Relaxed surfaces of Bi2Ti2O7 (P41212)

Miller indices refer to the conventional cell with roughly a = 7.3 Å, c = 10.3 Å. A slab's termination, or an adsorbate's site, needn't be the most stable one. Unless it was free, the lattice is the bulk crystal's, which may come from another functional.

A (113) slab (32 Bi, 112 O and 32 Ti atoms), relaxed in r2SCAN with the first 67 atoms held:
176
Lattice="10.3889 0 0 5.1945 18.7858 0 0 0 26.3037" pbc="T T F"
O 10.389 18.027 11.08
O 13.634 18.155 11.13
O 10.389 8.416 11.227
O 5.165 12.131 11.174
O 12.878 12.882 11.246
Ti 6.516 10.717 11.424
Ti 9.068 1.24 11.481
O 7.727 9.143 11.45
Bi 11.358 10.791 11.501
Bi 4.226 1.283 11.578
O 2.783 3.015 11.701
O 5.747 3.015 11.701
O 9.94 3.015 11.701
Bi 4.226 4.747 11.825
Ti 9.068 4.79 11.922
Bi 6.163 14.025 11.902
Ti 11.71 14.099 11.979
O 12.921 15.672 11.952
O 7.684 11.934 12.157
O 10.36 12.684 12.228
O 5.194 16.4 12.176
O 8.439 6.66 12.272
O 5.194 6.788 12.323
Bi 3.827 8.582 12.404
O 1.949 6.787 12.461
O 10.418 0.476 12.698
Ti 9.04 8.348 12.688
O 10.389 15.569 12.735
Ti 6.544 17.779 12.663
Bi 11.757 17.428 12.773
O 7.899 1.461 12.884
O 7.857 16.333 12.934
O 5.644 10.253 13.152
O 9.837 10.253 13.152
O 12.8 10.253 13.152
O 2.705 0.26 13.419
O 7.857 4.174 13.37
Bi 1.368 3.079 13.531
O 5.224 1.245 13.606
Ti 6.544 2.728 13.641
O 10.389 4.938 13.569
Ti 9.04 12.158 13.616
O 12.338 13.72 13.843
Bi 3.827 11.924 13.899
O 5.194 13.718 13.981
O 8.439 13.846 14.031
O 5.194 4.107 14.128
O 10.36 7.822 14.075
O 7.684 8.573 14.146
Ti 11.71 6.408 14.325
O 2.532 4.834 14.351
Bi 6.163 6.482 14.402
Ti 9.068 15.716 14.382
Bi 14.615 15.76 14.479
O 5.747 17.492 14.602
O 9.94 17.492 14.602
O 13.172 17.492 14.602
Bi 9.42 0.438 14.726
Ti 3.873 0.481 14.823
Bi 11.358 9.716 14.803
Ti 6.516 9.79 14.879
O 7.727 11.363 14.853
O 2.489 7.625 15.058
O 5.165 8.375 15.129
O 10.389 12.091 15.077
O 3.245 2.351 15.173
O 10.389 2.479 15.224
O 7.78 11.946 7.225
O 4.881 0.71 7.265
O 10.431 13.855 7.617
O 3.689 3.874 7.69
O 12.769 9.322 7.727
Bi 12.369 11.498 7.68
O 5.191 9.856 7.774
Ti 4.007 1.975 8.037
Bi 8.685 1.837 8.12
O 7.139 3.347 8.093
Ti 6.28 11.311 8.084
O 10.076 3.351 8.224
O 7.271 17.265 8.168
O 4.275 7.191 8.347
O 5.223 12.749 8.425
Bi 5.986 15.371 8.473
O 12.943 13.606 8.624
O 10.262 16.449 8.585
Ti 3.926 5.433 8.659
Bi 9.288 5.569 8.746
Ti 3.816 9.03 8.726
Ti 11.48 14.889 8.703
O 2.429 1.292 8.825
Bi 9.023 12.745 8.791
O 10.913 7.181 8.851
O 8.136 7.453 8.945
O 10.678 11.267 8.916
Bi 11.36 18.113 8.983
Bi 9.696 8.862 9.15
O 12.808 16.352 9.21
Ti 6.588 18.406 9.289
O 3.234 11.077 9.362
O 5.102 17.127 9.418
O 5.073 2.062 9.512
O 7.151 10.963 9.621
O 10.367 1.074 9.774
Ti 6.556 3.36 9.81
O 5.297 4.914 9.785
Ti 3.853 12.817 9.82
Bi 1.129 2.971 9.87
O 7.409 14.712 9.851
O 2.656 5.55 9.962
O 7.847 1.882 10.087
O 10.745 14.473 10.3
O 4.609 14.632 10.252
O 7.907 4.641 10.418
O 2.648 8.373 10.418
O 10.388 5.443 10.634
Bi 6.573 7.479 10.583
O 5.141 9.194 10.607
Ti 11.86 6.959 10.69
Ti 14.148 16.474 10.672
Bi 9.038 16.121 10.905
O 7.326 18.027 10.923
O 7.271 2.361 15.28
Bi 8.949 4.174 15.434
O 10.552 15.152 15.368
Ti 3.855 4.044 15.595
Ti 11.795 13.559 15.632
O 5.155 11.268 15.654
O 13.06 12.104 15.826
Bi 6.605 13 15.772
O 4.644 5.918 16.013
O 10.807 5.869 16.028
O 7.974 15.862 15.964
O 13.103 14.938 16.25
O 7.824 18.637 16.169
O 7.411 5.953 16.31
Bi 11.323 17.13 16.342
O 5.169 0.568 16.54
Ti 3.886 7.698 16.513
O 5.285 15.592 16.462
Ti 6.698 17.288 16.491
O 7.148 9.564 16.654
O 5.238 3.454 16.823
O 3.226 9.441 16.924
O 2.609 4.338 16.99
O 5.151 18.484 17.018
O 10.67 9.344 17.148
Ti 6.617 2.127 17.256
Bi 9.017 7.843 17.348
Bi 9.797 11.859 17.293
O 8.133 13.119 17.365
O 11.037 13.479 17.371
O 7.81 0.383 17.492
Bi 1.523 2.566 17.486
Ti 3.781 11.404 17.502
Ti 14.355 14.975 17.537
O 7.709 3.501 17.66
Ti 11.553 5.696 17.704
Bi 6.113 5.191 17.762
O 2.652 6.972 17.777
O 4.369 13.267 17.834
O 5.279 7.766 17.853
O 10.071 16.705 17.984
Bi 8.518 15.355 18.115
Ti 6.305 9.221 18.21
O 7.005 16.896 18.238
Ti 14.288 18.291 18.227
O 10.913 4.177 18.464
Bi 12.244 9.004 18.549
O 5.183 10.645 18.504
O 12.746 11.22 18.519
O 13.911 16.569 18.537
Bi 4.308 0.461 18.611
O 10.501 6.958 18.586
O 5.945 1.737 18.899
O 2.952 1.991 18.861
O 7.844 8.601 18.999
